Relaxed structures from a DFT study of the fcc Rh(111) / 12.4 Cl atoms per nm² / fcc Rh(111) junction

They can include metastable forms and reference structures, such as a clean host or a free molecule. Learned potentials proposed many of the starting structures, and made any amorphous part.

The stack (Cl7Rh90), relaxed in r2SCAN under constraints:
97
Lattice="8.0623 0 0 -4.0312 6.9822 0 0 0 39" pbc="T T F"
Rh 0 1.552 6.5
Rh 2.687 1.552 6.5
Rh 5.375 1.552 6.5
Rh -1.344 3.879 6.5
Rh 1.344 3.879 6.5
Rh 4.031 3.879 6.5
Rh -2.687 6.206 6.5
Rh 0 6.206 6.5
Rh 2.687 6.206 6.5
Rh 1.344 0.776 8.694
Rh 4.031 0.776 8.694
Rh 6.719 0.776 8.694
Rh 0 3.103 8.694
Rh 2.687 3.103 8.694
Rh 5.375 3.103 8.694
Rh -1.344 5.431 8.694
Rh 1.344 5.431 8.694
Rh 4.031 5.431 8.694
Rh 2.688 0 10.844
Rh -1.342 2.328 10.844
Rh 2.689 4.655 10.844
Rh 1.345 2.326 10.881
Rh 4.032 2.326 10.881
Rh -2.686 4.653 10.881
Rh 0 4.654 10.881
Rh -4.031 6.981 10.881
Rh 1.345 6.981 10.881
Rh 0.014 1.545 13.072
Rh 5.367 1.546 13.071
Rh 2.69 1.566 13.069
Rh -1.342 3.893 13.07
Rh 1.334 3.873 13.072
Rh 4.045 3.873 13.073
Rh -2.697 6.2 13.072
Rh 0.013 6.201 13.07
Rh 2.689 6.22 13.07
Rh 1.334 0.784 15.224
Rh 4.051 0.785 15.221
Rh 6.723 0.761 15.225
Rh 0.016 3.11 15.226
Rh 2.69 3.088 15.225
Rh 5.364 3.112 15.226
Rh -1.341 5.415 15.222
Rh 1.332 5.439 15.224
Rh 4.047 5.439 15.226
Cl 2.714 0.004 17.083
Cl -1.338 2.325 17.094
Cl 2.675 4.661 17.088
Cl 4.276 3.069 19.776
Cl 2.303 6.639 20.104
Cl 0.226 3.706 20.187
Cl -2.319 6.929 20.261
Rh 5.624 0.731 22.095
Rh 2.977 0.753 22.125
Rh -1.082 3.067 22.105
Rh 1.606 3.077 22.108
Rh 4.298 3.07 22.053
Rh -2.432 5.378 22.127
Rh 0.255 5.377 22.126
Rh 2.936 5.4 22.096
Rh 0.271 0.753 22.152
Rh 4.302 1.521 24.229
Rh 2.957 3.849 24.223
Rh 5.637 3.843 24.233
Rh 1.62 1.528 24.283
Rh 6.98 1.52 24.251
Rh 0.265 3.842 24.304
Rh -1.068 6.169 24.279
Rh 1.601 6.17 24.277
Rh 4.293 6.164 24.294
Rh 0.265 2.285 26.463
Rh 2.951 2.288 26.472
Rh 5.641 2.29 26.482
Rh -1.08 4.618 26.464
Rh 1.614 4.618 26.461
Rh 4.298 4.613 26.463
Rh -2.419 6.943 26.473
Rh 0.268 6.947 26.456
Rh 2.955 6.944 26.468
Rh 0.267 0.738 28.642
Rh 2.955 0.738 28.642
Rh 5.642 0.738 28.642
Rh -1.076 3.065 28.642
Rh 1.611 3.065 28.642
Rh 4.298 3.065 28.642
Rh -2.42 5.393 28.642
Rh 0.267 5.393 28.642
Rh 2.955 5.393 28.642
Rh 1.611 1.514 30.836
Rh 4.298 1.514 30.836
Rh 6.986 1.514 30.836
Rh 0.267 3.841 30.836
Rh 2.955 3.841 30.836
Rh 5.642 3.841 30.836
Rh -1.076 6.169 30.836
Rh 1.611 6.169 30.836
Rh 4.298 6.169 30.836

The stack (Cl7Rh90), relaxed in r2SCAN under constraints:
97
Lattice="8.0623 0 0 -4.0312 6.9822 0 0 0 39" pbc="T T F"
Rh 0 1.552 6.5
Rh 2.687 1.552 6.5
Rh 5.375 1.552 6.5
Rh -1.344 3.879 6.5
Rh 1.344 3.879 6.5
Rh 4.031 3.879 6.5
Rh -2.687 6.206 6.5
Rh 0 6.206 6.5
Rh 2.687 6.206 6.5
Rh 1.344 0.776 8.694
Rh 4.031 0.776 8.694
Rh 6.719 0.776 8.694
Rh 0 3.103 8.694
Rh 2.687 3.103 8.694
Rh 5.375 3.103 8.694
Rh -1.344 5.431 8.694
Rh 1.344 5.431 8.694
Rh 4.031 5.431 8.694
Rh 5.376 0 10.845
Rh 1.344 2.327 10.845
Rh -2.687 4.654 10.845
Rh 4.032 2.326 10.881
Rh 6.718 2.326 10.882
Rh 0.001 4.653 10.881
Rh 2.687 4.653 10.881
Rh -4.03 6.981 10.881
Rh -1.344 6.981 10.881
Rh -0.011 1.544 13.074
Rh 2.699 1.544 13.073
Rh 5.375 1.565 13.072
Rh -1.332 3.872 13.073
Rh 1.344 3.892 13.071
Rh 4.02 3.872 13.073
Rh -2.687 6.219 13.071
Rh -0.01 6.2 13.072
Rh 2.7 6.199 13.074
Rh 1.344 0.759 15.225
Rh 4.017 0.783 15.226
Rh 6.732 0.782 15.227
Rh -0.013 3.109 15.227
Rh 2.702 3.11 15.226
Rh 5.376 3.087 15.226
Rh -1.328 5.438 15.225
Rh 1.345 5.414 15.225
Rh 4.019 5.437 15.226
Cl 1.342 2.324 17.09
Cl -2.673 4.66 17.094
Cl 1.337 6.976 17.094
Cl 2.605 0.307 19.866
Cl 0.648 3.873 20.205
Cl 6.621 0.939 20.291
Cl 4.092 4.136 20.339
Rh 2.623 0.288 22.144
Rh -0.068 0.292 22.204
Rh 5.306 0.283 22.2
Rh -1.42 2.593 22.223
Rh 1.261 2.617 22.193
Rh 3.957 2.596 22.22
Rh -0.082 4.931 22.192
Rh -2.729 4.95 22.217
Rh 2.629 4.951 22.244
Rh 1.282 1.065 24.319
Rh 3.961 1.059 24.327
Rh -1.405 5.72 24.322
Rh 1.274 5.718 24.346
Rh 6.652 1.058 24.4
Rh -0.074 3.387 24.373
Rh 2.618 3.381 24.388
Rh 5.319 3.385 24.374
Rh 3.975 5.726 24.376
Rh -0.062 1.834 26.557
Rh 2.622 1.829 26.559
Rh 5.306 1.834 26.559
Rh -1.408 4.162 26.552
Rh 1.279 4.16 26.564
Rh 3.967 4.159 26.569
Rh -2.757 6.486 26.567
Rh -0.066 6.488 26.576
Rh 2.62 6.483 26.559
Rh -0.066 0.281 28.738
Rh 2.621 0.281 28.738
Rh 5.309 0.281 28.738
Rh -1.41 2.608 28.738
Rh 1.278 2.608 28.738
Rh 3.965 2.608 28.738
Rh -2.754 4.935 28.738
Rh -0.066 4.935 28.738
Rh 2.621 4.935 28.738
Rh 1.278 1.056 30.933
Rh 3.965 1.056 30.933
Rh 6.653 1.056 30.933
Rh -0.066 3.384 30.933
Rh 2.621 3.384 30.933
Rh 5.309 3.384 30.933
Rh -1.41 5.711 30.933
Rh 1.278 5.711 30.933
Rh 3.965 5.711 30.933

The stack (Cl7Rh90), relaxed in r2SCAN under constraints:
97
Lattice="8.0623 0 0 -4.0312 6.9822 0 0 0 39" pbc="T T F"
Rh 0 1.552 6.5
Rh 2.687 1.552 6.5
Rh 5.375 1.552 6.5
Rh -1.344 3.879 6.5
Rh 1.344 3.879 6.5
Rh 4.031 3.879 6.5
Rh -2.687 6.206 6.5
Rh 0 6.206 6.5
Rh 2.687 6.206 6.5
Rh 1.344 0.776 8.694
Rh 4.031 0.776 8.694
Rh 6.719 0.776 8.694
Rh 0 3.103 8.694
Rh 2.687 3.103 8.694
Rh 5.375 3.103 8.694
Rh -1.344 5.431 8.694
Rh 1.344 5.431 8.694
Rh 4.031 5.431 8.694
Rh -1.343 2.328 10.844
Rh 2.686 4.655 10.844
Rh -1.344 6.981 10.844
Rh 1.344 2.326 10.881
Rh 4.031 2.326 10.881
Rh -2.687 4.654 10.881
Rh -0.001 4.654 10.881
Rh 1.344 6.981 10.881
Rh 4.031 6.981 10.881
Rh 0.012 1.545 13.073
Rh 5.364 1.546 13.071
Rh 2.688 1.565 13.069
Rh -1.344 3.894 13.07
Rh 1.332 3.872 13.072
Rh 4.042 3.873 13.071
Rh -2.699 6.2 13.073
Rh 0.012 6.2 13.072
Rh 2.687 6.221 13.071
Rh 1.329 0.785 15.226
Rh 4.047 0.784 15.223
Rh 6.718 0.76 15.225
Rh 0.012 3.112 15.226
Rh 2.686 3.087 15.223
Rh 5.36 3.113 15.223
Rh -1.343 5.417 15.225
Rh 1.33 5.437 15.226
Rh 4.046 5.439 15.226
Cl 2.709 0.021 17.091
Cl 6.692 2.339 17.091
Cl 2.693 4.628 17.091
Cl 0.659 2.04 19.833
Cl -2.581 5.389 19.834
Cl 1.933 6.517 19.834
Cl 4.036 2.322 19.994
Rh 6.715 0.731 21.848
Rh 1.323 0.792 21.848
Rh -0.016 3.092 21.829
Rh -1.329 5.438 21.828
Rh 1.358 5.405 21.829
Rh 4.07 5.431 21.848
Rh 4.009 0.757 21.882
Rh 2.697 3.123 21.882
Rh 5.401 3.076 21.883
Rh -0.011 1.538 24.005
Rh 2.688 1.541 24.035
Rh 5.384 1.539 24.035
Rh -1.335 3.868 23.975
Rh 1.347 3.874 23.977
Rh 4.036 3.876 24.036
Rh -2.678 6.213 24.005
Rh 0.001 6.195 23.976
Rh 2.702 6.185 24.004
Rh -1.334 2.322 26.196
Rh 1.353 2.315 26.221
Rh 4.036 2.317 26.217
Rh 0.004 4.645 26.22
Rh 2.684 4.645 26.196
Rh 5.375 4.642 26.222
Rh -1.336 6.965 26.197
Rh 1.347 6.978 26.223
Rh 4.036 6.971 26.193
Rh 1.348 0.766 28.384
Rh 4.036 0.766 28.384
Rh 6.723 0.766 28.384
Rh 0.005 3.093 28.384
Rh 2.692 3.093 28.384
Rh 5.379 3.093 28.384
Rh -1.339 5.421 28.384
Rh 1.348 5.421 28.384
Rh 4.036 5.421 28.384
Rh 0.005 1.542 30.578
Rh 2.692 1.542 30.578
Rh 5.379 1.542 30.578
Rh -1.339 3.869 30.578
Rh 1.348 3.869 30.578
Rh 4.036 3.869 30.578
Rh -2.683 6.196 30.578
Rh 0.005 6.196 30.578
Rh 2.692 6.196 30.578

The stack (Cl7Rh90), relaxed in r2SCAN under constraints:
97
Lattice="8.0623 0 0 -4.0312 6.9822 0 0 0 39" pbc="T T F"
Rh 0 1.552 6.5
Rh 2.687 1.552 6.5
Rh 5.375 1.552 6.5
Rh -1.344 3.879 6.5
Rh 1.344 3.879 6.5
Rh 4.031 3.879 6.5
Rh -2.687 6.206 6.5
Rh 0 6.206 6.5
Rh 2.687 6.206 6.5
Rh 1.344 0.776 8.694
Rh 4.031 0.776 8.694
Rh 6.719 0.776 8.694
Rh 0 3.103 8.694
Rh 2.687 3.103 8.694
Rh 5.375 3.103 8.694
Rh -1.344 5.431 8.694
Rh 1.344 5.431 8.694
Rh 4.031 5.431 8.694
Rh 4.033 2.328 10.845
Rh 0 4.653 10.845
Rh -4.031 6.981 10.846
Rh -1.343 2.325 10.882
Rh 1.344 2.326 10.881
Rh 2.688 4.653 10.882
Rh 5.375 4.653 10.882
Rh -1.342 6.98 10.882
Rh 1.344 6.98 10.882
Rh 2.678 1.545 13.072
Rh 5.387 1.544 13.075
Rh 0.001 1.565 13.072
Rh -1.355 3.871 13.075
Rh 1.355 3.872 13.074
Rh 4.032 3.893 13.073
Rh -2.674 6.199 13.075
Rh 0.001 6.218 13.072
Rh 2.677 6.199 13.076
Rh 1.36 0.783 15.225
Rh 4.032 0.757 15.225
Rh 6.707 0.783 15.228
Rh 0 3.087 15.228
Rh 2.673 3.11 15.226
Rh 5.388 3.109 15.229
Rh -1.356 5.435 15.229
Rh 1.36 5.437 15.23
Rh 4.033 5.414 15.229
Cl 0.028 0.015 17.094
Cl 4.017 2.307 17.09
Cl 0.003 4.648 17.103
Cl 1.665 2.515 19.949
Cl 5.259 3.595 19.971
Cl 2.492 6.096 19.968
Cl -0.902 6.409 20.127
Rh 1.771 0.159 22.016
Rh 4.474 0.205 22.015
Rh 7.188 0.173 21.962
Rh 0.44 2.518 21.957
Rh 3.099 2.513 21.974
Rh 5.815 2.484 21.964
Rh -0.87 4.822 22.014
Rh 4.488 4.794 21.982
Rh 1.817 4.854 21.98
Rh 0.444 0.949 24.108
Rh 5.826 0.954 24.112
Rh -0.892 3.276 24.109
Rh 1.787 3.293 24.137
Rh 4.469 3.265 24.137
Rh 3.151 5.601 24.138
Rh 3.135 0.957 24.168
Rh -2.244 5.602 24.168
Rh 0.453 5.604 24.167
Rh 4.487 1.725 26.331
Rh 0.445 4.045 26.332
Rh 3.135 4.051 26.328
Rh -3.589 6.384 26.332
Rh -0.895 1.726 26.355
Rh 1.796 1.722 26.356
Rh -2.239 4.058 26.356
Rh -0.896 6.38 26.351
Rh 1.787 6.377 26.356
Rh 1.791 0.174 28.519
Rh 4.479 0.174 28.519
Rh 7.166 0.174 28.519
Rh 0.448 2.501 28.519
Rh 3.135 2.501 28.519
Rh 5.823 2.501 28.519
Rh -0.896 4.828 28.519
Rh 1.791 4.828 28.519
Rh 4.479 4.828 28.519
Rh 0.448 0.949 30.714
Rh 3.135 0.949 30.714
Rh 5.823 0.949 30.714
Rh -0.896 3.277 30.714
Rh 1.791 3.277 30.714
Rh 4.479 3.277 30.714
Rh -2.24 5.604 30.714
Rh 0.448 5.604 30.714
Rh 3.135 5.604 30.714

The stack (Cl7Rh90), relaxed in r2SCAN under constraints:
97
Lattice="8.0623 0 0 -4.0312 6.9822 0 0 0 39" pbc="T T F"
Rh 0 1.552 6.5
Rh 2.687 1.552 6.5
Rh 5.375 1.552 6.5
Rh -1.344 3.879 6.5
Rh 1.344 3.879 6.5
Rh 4.031 3.879 6.5
Rh -2.687 6.206 6.5
Rh 0 6.206 6.5
Rh 2.687 6.206 6.5
Rh 1.344 0.776 8.694
Rh 4.031 0.776 8.694
Rh 6.719 0.776 8.694
Rh 0 3.103 8.694
Rh 2.687 3.103 8.694
Rh 5.375 3.103 8.694
Rh -1.344 5.431 8.694
Rh 1.344 5.431 8.694
Rh 4.031 5.431 8.694
Rh 5.373 0.002 10.863
Rh 1.344 2.327 10.874
Rh 4.028 2.325 10.862
Rh 6.714 2.328 10.874
Rh -0.002 4.651 10.855
Rh 2.684 4.653 10.873
Rh 5.373 4.651 10.868
Rh -1.343 6.978 10.879
Rh 4.03 6.976 10.873
Rh -0.004 1.547 13.031
Rh 4.024 3.882 13.043
Rh 2.68 1.538 13.057
Rh 5.376 1.534 13.056
Rh -1.342 3.875 13.086
Rh 1.344 3.876 13.101
Rh -2.686 6.21 13.056
Rh 0.001 6.194 13.106
Rh 2.686 6.197 13.111
Rh 4.027 0.74 15.212
Rh 1.328 0.786 15.211
Rh 6.72 0.766 15.228
Rh -0.003 3.099 15.226
Rh 2.674 3.108 15.212
Rh 5.376 3.085 15.187
Rh -1.349 5.443 15.24
Rh 4.039 5.437 15.235
Rh 1.342 5.418 15.279
Cl -0.125 1.643 17.133
Cl 3.943 2.195 17.092
Cl -2.643 5.339 17.223
Cl 1.352 5.325 17.551
Cl 1.64 0.901 19.978
Cl 6.052 0.581 20.056
Cl 3.559 3.779 20.102
Rh 0.819 2.045 21.946
Rh -1.864 6.685 21.942
Rh 0.825 6.692 21.945
Rh 3.533 2.055 21.994
Rh 6.22 2.057 21.951
Rh -0.509 4.379 21.976
Rh 2.143 4.386 21.966
Rh 4.899 4.398 21.964
Rh 3.498 6.708 21.977
Rh 0.827 0.49 24.133
Rh 3.52 0.499 24.098
Rh -0.507 2.815 24.088
Rh 2.17 2.825 24.142
Rh 4.872 2.827 24.128
Rh -1.857 5.157 24.09
Rh 0.838 5.155 24.093
Rh 3.522 5.162 24.137
Rh 6.205 0.498 24.158
Rh -0.512 1.277 26.311
Rh 2.174 1.271 26.319
Rh 4.855 1.271 26.314
Rh -1.862 3.595 26.328
Rh 0.825 3.599 26.32
Rh 3.515 3.599 26.324
Rh -3.193 5.92 26.306
Rh -0.515 5.926 26.337
Rh 2.166 5.918 26.312
Rh 0.828 2.043 28.495
Rh 3.515 2.043 28.495
Rh 6.202 2.043 28.495
Rh -0.516 4.371 28.495
Rh 2.171 4.371 28.495
Rh 4.859 4.371 28.495
Rh -1.86 6.698 28.495
Rh 0.827 6.698 28.495
Rh 3.515 6.698 28.495
Rh 0.828 0.492 30.69
Rh 3.515 0.492 30.69
Rh 6.202 0.492 30.69
Rh -0.516 2.819 30.69
Rh 2.171 2.819 30.69
Rh 4.859 2.819 30.69
Rh -1.86 5.146 30.69
Rh 0.828 5.146 30.69
Rh 3.515 5.146 30.69

The stack (Cl7Rh90), relaxed in r2SCAN under constraints:
97
Lattice="8.0623 0 0 -4.0312 6.9822 0 0 0 39" pbc="T T F"
Rh 0 1.552 6.5
Rh 2.687 1.552 6.5
Rh 5.375 1.552 6.5
Rh -1.344 3.879 6.5
Rh 1.344 3.879 6.5
Rh 4.031 3.879 6.5
Rh -2.687 6.206 6.5
Rh 0 6.206 6.5
Rh 2.687 6.206 6.5
Rh 1.344 0.776 8.694
Rh 4.031 0.776 8.694
Rh 6.719 0.776 8.694
Rh 0 3.103 8.694
Rh 2.687 3.103 8.694
Rh 5.375 3.103 8.694
Rh -1.344 5.431 8.694
Rh 1.344 5.431 8.694
Rh 4.031 5.431 8.694
Rh 2.689 0.001 10.885
Rh 5.377 0.007 10.857
Rh -1.343 2.329 10.861
Rh 1.341 2.326 10.857
Rh 4.027 2.334 10.882
Rh -2.682 4.654 10.858
Rh 0.01 4.657 10.882
Rh 2.69 4.657 10.859
Rh 4.03 6.976 10.882
Rh 0.008 1.555 13.046
Rh 5.373 1.553 13.044
Rh -1.341 3.89 13.044
Rh 2.705 1.552 13.075
Rh 1.349 3.887 13.101
Rh 4.03 3.882 13.104
Rh -2.69 6.227 13.075
Rh -0.007 6.199 13.075
Rh 2.694 6.209 13.103
Rh 4.042 0.748 15.229
Rh 1.373 0.807 15.235
Rh 6.749 0.773 15.198
Rh -0.002 3.138 15.197
Rh 5.358 3.093 15.196
Rh -1.376 5.447 15.236
Rh 1.338 5.419 15.248
Rh 2.711 3.108 15.251
Rh 4.026 5.452 15.254
Cl -1.341 2.354 17.087
Cl 0.775 6.539 17.237
Cl 2.055 2.058 17.251
Cl -2.798 5.438 17.257
Cl -0.058 0.391 20.095
Cl 4.002 2.72 20.097
Cl -0.064 5.01 20.106
Rh 3.982 1.146 21.967
Rh 1.308 1.169 21.967
Rh 6.654 1.168 21.968
Rh -0.05 3.47 21.972
Rh 2.625 3.497 21.967
Rh 5.339 3.497 21.97
Rh -1.409 5.824 21.969
Rh 1.306 5.822 21.968
Rh 3.98 5.802 21.967
Rh 2.626 1.932 24.12
Rh 5.336 1.932 24.121
Rh -0.05 1.95 24.125
Rh -1.405 4.259 24.123
Rh 1.306 4.258 24.121
Rh 3.982 4.28 24.123
Rh -2.726 6.587 24.121
Rh -0.05 6.607 24.122
Rh 2.625 6.586 24.121
Rh -0.05 0.386 26.35
Rh 2.638 0.387 26.313
Rh 5.324 0.387 26.313
Rh -1.393 2.714 26.313
Rh 1.294 2.713 26.313
Rh 3.981 2.715 26.349
Rh -2.738 5.041 26.313
Rh -0.049 5.043 26.349
Rh 2.638 5.041 26.313
Rh 1.294 1.165 28.5
Rh 3.982 1.165 28.5
Rh 6.669 1.165 28.5
Rh -0.049 3.492 28.5
Rh 2.638 3.492 28.5
Rh 5.325 3.492 28.5
Rh -1.393 5.82 28.5
Rh 1.294 5.82 28.5
Rh 3.982 5.82 28.5
Rh -0.049 1.941 30.694
Rh 2.638 1.941 30.694
Rh 5.325 1.941 30.694
Rh -1.393 4.268 30.694
Rh 1.294 4.268 30.694
Rh 3.982 4.268 30.694
Rh -2.737 6.595 30.694
Rh -0.05 6.595 30.694
Rh 2.638 6.595 30.694

The stack (Cl7Rh90), relaxed in r2SCAN under constraints:
97
Lattice="8.0623 0 0 -4.0312 6.9822 0 0 0 39" pbc="T T F"
Rh 0 1.552 6.5
Rh 2.687 1.552 6.5
Rh 5.375 1.552 6.5
Rh -1.344 3.879 6.5
Rh 1.344 3.879 6.5
Rh 4.031 3.879 6.5
Rh -2.687 6.206 6.5
Rh 0 6.206 6.5
Rh 2.687 6.206 6.5
Rh 1.344 0.776 8.694
Rh 4.031 0.776 8.694
Rh 6.719 0.776 8.694
Rh 0 3.103 8.694
Rh 2.687 3.103 8.694
Rh 5.375 3.103 8.694
Rh -1.344 5.431 8.694
Rh 1.344 5.431 8.694
Rh 4.031 5.431 8.694
Rh 0.005 0.002 10.871
Rh 2.689 -0.001 10.855
Rh -1.337 2.32 10.879
Rh 1.345 2.332 10.859
Rh 4.024 2.321 10.884
Rh -2.687 4.663 10.878
Rh 0.005 4.659 10.876
Rh 2.69 4.656 10.866
Rh 1.346 6.98 10.871
Rh -1.341 3.882 13.033
Rh 2.691 6.213 13.048
Rh -0.008 1.555 13.105
Rh 2.695 1.551 13.101
Rh 5.373 1.561 13.056
Rh 1.342 3.871 13.062
Rh 4.039 3.872 13.055
Rh -2.687 6.2 13.093
Rh 0.001 6.207 13.093
Rh 1.346 0.776 15.212
Rh 6.724 0.794 15.247
Rh -0.001 3.093 15.244
Rh 2.688 3.068 15.225
Rh 5.392 3.123 15.215
Rh -1.351 5.448 15.244
Rh 1.342 5.421 15.196
Rh 4.053 5.456 15.222
Rh 4.021 0.797 15.254
Cl -1.218 4.001 17.148
Cl 2.815 4.542 17.087
Cl 5.335 0.703 17.214
Cl 1.19 5.447 19.884
Cl -0.799 1.986 20.192
Cl 3.81 2.283 20.317
Cl -2.745 6.031 20.267
Rh 1.255 5.405 22.147
Rh 1.269 0.728 22.205
Rh 3.953 0.734 22.201
Rh 6.651 0.751 22.179
Rh -0.068 3.063 22.175
Rh 2.579 3.086 22.2
Rh 5.283 3.086 22.226
Rh -1.426 5.402 22.185
Rh 3.95 5.41 22.186
Rh -1.422 3.853 24.329
Rh 1.256 3.855 24.308
Rh -0.081 6.18 24.315
Rh 2.602 6.183 24.306
Rh -0.074 1.522 24.358
Rh 2.595 1.522 24.357
Rh 5.295 1.517 24.37
Rh 3.939 3.861 24.359
Rh -2.77 6.176 24.384
Rh 1.262 2.299 26.536
Rh 6.637 2.297 26.547
Rh 5.296 4.62 26.543
Rh 1.264 6.949 26.543
Rh -1.42 6.953 26.542
Rh 3.949 6.954 26.543
Rh 3.95 2.296 26.552
Rh -0.081 4.625 26.56
Rh 2.611 4.623 26.55
Rh 1.265 0.746 28.722
Rh 3.953 0.746 28.722
Rh 6.64 0.746 28.722
Rh -0.078 3.074 28.722
Rh 2.609 3.074 28.722
Rh 5.297 3.074 28.722
Rh -1.422 5.401 28.722
Rh 1.265 5.401 28.722
Rh 3.953 5.401 28.722
Rh -0.078 1.522 30.916
Rh 2.609 1.522 30.916
Rh 5.297 1.522 30.916
Rh -1.422 3.85 30.916
Rh 1.265 3.85 30.916
Rh 3.953 3.85 30.916
Rh -2.766 6.177 30.916
Rh -0.078 6.177 30.916
Rh 2.609 6.177 30.916

The stack (Cl7Rh90), relaxed in r2SCAN under constraints:
97
Lattice="8.0623 0 0 -4.0312 6.9822 0 0 0 39" pbc="T T F"
Rh 0 1.552 6.5
Rh 2.687 1.552 6.5
Rh 5.375 1.552 6.5
Rh -1.344 3.879 6.5
Rh 1.344 3.879 6.5
Rh 4.031 3.879 6.5
Rh -2.687 6.206 6.5
Rh 0 6.206 6.5
Rh 2.687 6.206 6.5
Rh 1.344 0.776 8.694
Rh 4.031 0.776 8.694
Rh 6.719 0.776 8.694
Rh 0 3.103 8.694
Rh 2.687 3.103 8.694
Rh 5.375 3.103 8.694
Rh -1.344 5.431 8.694
Rh 1.344 5.431 8.694
Rh 4.031 5.431 8.694
Rh 0.001 0 10.855
Rh 5.38 0.002 10.871
Rh -1.342 2.332 10.86
Rh 1.337 2.321 10.884
Rh 4.038 2.32 10.879
Rh -2.682 4.659 10.876
Rh 0.003 4.656 10.865
Rh 2.687 4.663 10.879
Rh -1.342 6.98 10.871
Rh 4.034 3.882 13.033
Rh 0.004 6.213 13.048
Rh 0.008 1.553 13.103
Rh 2.686 1.562 13.055
Rh 5.369 1.555 13.103
Rh -1.345 3.871 13.062
Rh 1.352 3.873 13.056
Rh -2.686 6.207 13.094
Rh 2.688 6.2 13.096
Rh 4.039 0.794 15.243
Rh 6.721 0.776 15.214
Rh 0.001 3.069 15.229
Rh 2.703 3.123 15.213
Rh 5.375 3.093 15.242
Rh -1.345 5.422 15.196
Rh 4.023 5.447 15.244
Rh 1.366 5.456 15.225
Rh 1.334 0.798 15.254
Cl 0.114 4.553 17.1
Cl 2.656 0.708 17.209
Cl 4.178 4 17.152
Cl 4.946 0.286 20.003
Cl 2.237 2.849 20.016
Cl -2.643 6.194 20.017
Cl -1.171 3.107 20.179
Rh 4.222 1.527 22.022
Rh 1.552 1.592 22.024
Rh 2.889 3.893 22.011
Rh -1.199 6.231 22.025
Rh 1.516 6.205 22.009
Rh 4.2 6.236 22.014
Rh 6.924 1.556 22.064
Rh 0.176 3.92 22.062
Rh 5.534 3.875 22.064
Rh 1.521 0.03 24.185
Rh 4.203 0.003 24.183
Rh 6.902 0.012 24.16
Rh 0.188 2.341 24.214
Rh 2.885 2.338 24.184
Rh 5.551 2.339 24.214
Rh -1.162 4.676 24.215
Rh 1.527 4.673 24.159
Rh 4.21 4.668 24.159
Rh 0.181 0.783 26.379
Rh 2.871 0.789 26.374
Rh 5.559 0.796 26.403
Rh -1.16 3.118 26.397
Rh 1.524 3.115 26.4
Rh 4.21 3.122 26.377
Rh -2.499 5.443 26.402
Rh 0.192 5.446 26.377
Rh 2.872 5.445 26.402
Rh 1.529 1.567 28.565
Rh 4.216 1.567 28.565
Rh 6.904 1.567 28.565
Rh 0.185 3.895 28.565
Rh 2.873 3.895 28.565
Rh 5.56 3.895 28.565
Rh -1.158 6.222 28.565
Rh 1.529 6.222 28.565
Rh 4.216 6.222 28.565
Rh 1.529 0.016 30.759
Rh 4.216 0.016 30.759
Rh 6.904 0.016 30.759
Rh 0.185 2.343 30.759
Rh 2.873 2.343 30.759
Rh 5.56 2.343 30.759
Rh -1.158 4.67 30.759
Rh 1.529 4.67 30.759
Rh 4.216 4.67 30.759

The stack (Cl7Rh91), relaxed in r2SCAN under constraints:
98
Lattice="8.0623 0 0 -4.0312 6.9822 0 0 0 39" pbc="T T F"
Rh 0 1.552 6.5
Rh 2.687 1.552 6.5
Rh 5.375 1.552 6.5
Rh -1.344 3.879 6.5
Rh 1.344 3.879 6.5
Rh 4.031 3.879 6.5
Rh -2.687 6.206 6.5
Rh 0 6.206 6.5
Rh 2.687 6.206 6.5
Rh 1.344 0.776 8.694
Rh 4.031 0.776 8.694
Rh 6.719 0.776 8.694
Rh 0 3.103 8.694
Rh 2.687 3.103 8.694
Rh 5.375 3.103 8.694
Rh -1.344 5.431 8.694
Rh 1.344 5.431 8.694
Rh 4.031 5.431 8.694
Rh 1.344 2.328 10.846
Rh -2.688 4.655 10.846
Rh 5.375 0 10.853
Rh -1.344 2.327 10.88
Rh 4.031 2.327 10.88
Rh 0 4.654 10.88
Rh 2.687 4.654 10.88
Rh -4.031 6.981 10.881
Rh -1.345 6.981 10.881
Rh -0.012 1.546 13.073
Rh 2.699 1.546 13.073
Rh 5.375 1.566 13.07
Rh -1.332 3.873 13.072
Rh 1.344 3.894 13.071
Rh 4.019 3.873 13.072
Rh -2.688 6.222 13.071
Rh -0.012 6.201 13.072
Rh 2.699 6.201 13.072
Rh 1.344 0.759 15.225
Rh 4.017 0.785 15.227
Rh 6.732 0.785 15.227
Rh -0.017 3.114 15.225
Rh 2.704 3.114 15.225
Rh 5.375 3.09 15.22
Rh -1.33 5.44 15.221
Rh 1.344 5.415 15.227
Rh 4.018 5.439 15.221
Cl 5.375 0 17.099
Cl 1.344 2.331 17.098
Cl -2.688 4.664 17.154
Rh -2.688 4.679 19.713
Cl -0.34 4.681 19.752
Cl 3.026 4.689 19.752
Cl 1.347 0.033 20.022
Cl 5.37 2.326 20.012
Rh 0.001 0.086 22.131
Rh 2.686 0.086 22.131
Rh -1.348 2.386 22.139
Rh 4.036 2.386 22.138
Rh 0.003 4.711 22.088
Rh 2.684 4.711 22.088
Rh 5.375 0.033 22.187
Rh 1.343 2.394 22.191
Rh -2.688 4.71 22.233
Rh 1.344 0.831 24.331
Rh 4.021 0.815 24.291
Rh 6.728 0.815 24.291
Rh -0.013 3.159 24.278
Rh 2.7 3.159 24.277
Rh 5.375 3.151 24.346
Rh -1.336 5.491 24.319
Rh 1.343 5.475 24.284
Rh 4.023 5.491 24.319
Rh -0.003 1.607 26.499
Rh 2.69 1.607 26.499
Rh 5.375 1.606 26.525
Rh -1.336 3.931 26.499
Rh 1.343 3.943 26.498
Rh 4.023 3.931 26.499
Rh -2.688 6.265 26.508
Rh 0.003 6.269 26.511
Rh 2.684 6.269 26.511
Rh -0.001 0.056 28.683
Rh 2.687 0.056 28.683
Rh 5.374 0.056 28.683
Rh -1.344 2.383 28.683
Rh 1.343 2.383 28.683
Rh 4.031 2.383 28.683
Rh -2.688 4.711 28.683
Rh -0.001 4.711 28.683
Rh 2.687 4.711 28.683
Rh 1.343 0.832 30.877
Rh 4.031 0.832 30.877
Rh 6.718 0.832 30.877
Rh -0.001 3.159 30.877
Rh 2.687 3.159 30.877
Rh 5.374 3.159 30.877
Rh -1.344 5.486 30.877
Rh 1.343 5.486 30.877
Rh 4.031 5.486 30.877
